Relaxed structures: P63/mmc Mg(10-10) on Pnma SrCaSn(100)

3 cells of Mg(10-10) on 1 of SrCaSn(100), with [0001] along [010]; the film is strained by +1.9% and −1.8% in the plane and −0.2% along its normal. The learned potential PET-MAD placed the film on the substrate, for up to three pairs of terminations. DFT then relaxed up to 6 Å on each side of the interface, with the rest of the substrate held and the rest of the film rigid, and the same atoms of each slab alone.

The interface (Ca12Mg30Sn12Sr12), relaxed in r2SCAN+rVV10:
66
Lattice="5.1412 0 0 0 9.6068 0 0 0 51.2" pbc="T T F"
Sr 1.284 7.885 6.725
Ca 1.282 3.959 7.359
Sn 3.857 5.95 7.979
Sn 1.285 1.097 8.57
Ca 3.857 9.056 9.216
Sr 3.857 3.086 10.185
Sr 1.288 6.578 10.615
Ca 1.284 0.694 11.725
Sn 3.856 8.554 12.426
Sn 1.285 3.751 12.659
Ca 3.856 5.484 13.392
Sr 3.856 1.752 14.465
Sr 1.285 7.855 14.829
Ca 1.285 4.123 15.902
Sn 3.856 5.856 16.634
Sn 1.285 1.053 16.868
Ca 3.856 8.927 17.601
Sr 3.856 3.052 18.674
Sr 1.285 6.555 19.037
Ca 1.285 0.68 20.11
Sn 3.856 8.554 20.843
Sn 1.285 3.751 21.076
Ca 3.856 5.484 21.809
Sr 3.856 1.752 22.882
Sr 1.285 7.855 23.246
Ca 1.285 4.123 24.319
Sn 3.856 5.856 25.052
Sn 1.285 1.053 25.285
Ca 3.855 8.906 25.992
Sr 3.852 3.057 27.036
Sr 1.28 6.507 27.505
Ca 1.28 0.561 28.522
Sn 3.853 8.483 29.195
Sn 1.274 3.696 29.468
Ca 3.841 5.597 30.374
Sr 3.844 1.842 30.788
Mg 1.257 8.166 31.718
Mg 1.266 4.609 32.482
Mg 1.267 1.492 33.077
Mg 3.83 6.373 33.637
Mg 3.834 9.475 33.724
Mg 3.835 3.249 33.843
Mg 1.258 6.316 35.416
Mg 1.261 3.166 35.617
Mg 1.26 9.454 35.627
Mg 3.829 1.506 36.477
Mg 3.829 4.763 36.517
Mg 3.829 7.898 36.474
Mg 1.258 1.507 38.383
Mg 1.258 4.709 38.383
Mg 1.258 7.911 38.383
Mg 3.829 3.107 39.269
Mg 3.829 6.309 39.269
Mg 3.829 9.511 39.269
Mg 1.262 3.108 41.137
Mg 1.262 6.31 41.137
Mg 1.262 9.512 41.137
Mg 3.831 1.506 41.962
Mg 3.831 4.708 41.962
Mg 3.831 7.91 41.962
Mg 1.263 1.503 43.896
Mg 1.263 4.705 43.896
Mg 1.263 7.907 43.896
Mg 3.834 3.105 44.645
Mg 3.834 6.307 44.645
Mg 3.834 9.509 44.645

The strained slab of P63/mmc Mg(10-10) alone (Mg30), relaxed in r2SCAN+rVV10:
30
Lattice="5.1412 0 0 0 9.6068 0 0 0 25.6" pbc="T T F"
Mg 1.252 1.504 6.938
Mg 1.252 4.705 6.937
Mg 1.253 7.907 6.938
Mg 3.822 3.104 7.657
Mg 3.822 6.307 7.656
Mg 3.822 9.508 7.656
Mg 1.249 3.106 9.629
Mg 1.249 6.308 9.628
Mg 1.249 9.51 9.628
Mg 3.819 1.504 10.444
Mg 3.819 4.706 10.444
Mg 3.819 7.908 10.445
Mg 1.247 1.504 12.352
Mg 1.247 4.707 12.352
Mg 1.247 7.909 12.352
Mg 3.817 3.104 13.238
Mg 3.817 6.307 13.238
Mg 3.817 9.509 13.238
Mg 1.25 3.105 15.105
Mg 1.25 6.307 15.105
Mg 1.25 9.51 15.105
Mg 3.82 1.503 15.931
Mg 3.82 4.705 15.931
Mg 3.82 7.908 15.931
Mg 1.251 1.5 17.865
Mg 1.251 4.702 17.865
Mg 1.251 7.905 17.865
Mg 3.823 3.102 18.613
Mg 3.823 6.304 18.613
Mg 3.823 9.507 18.613
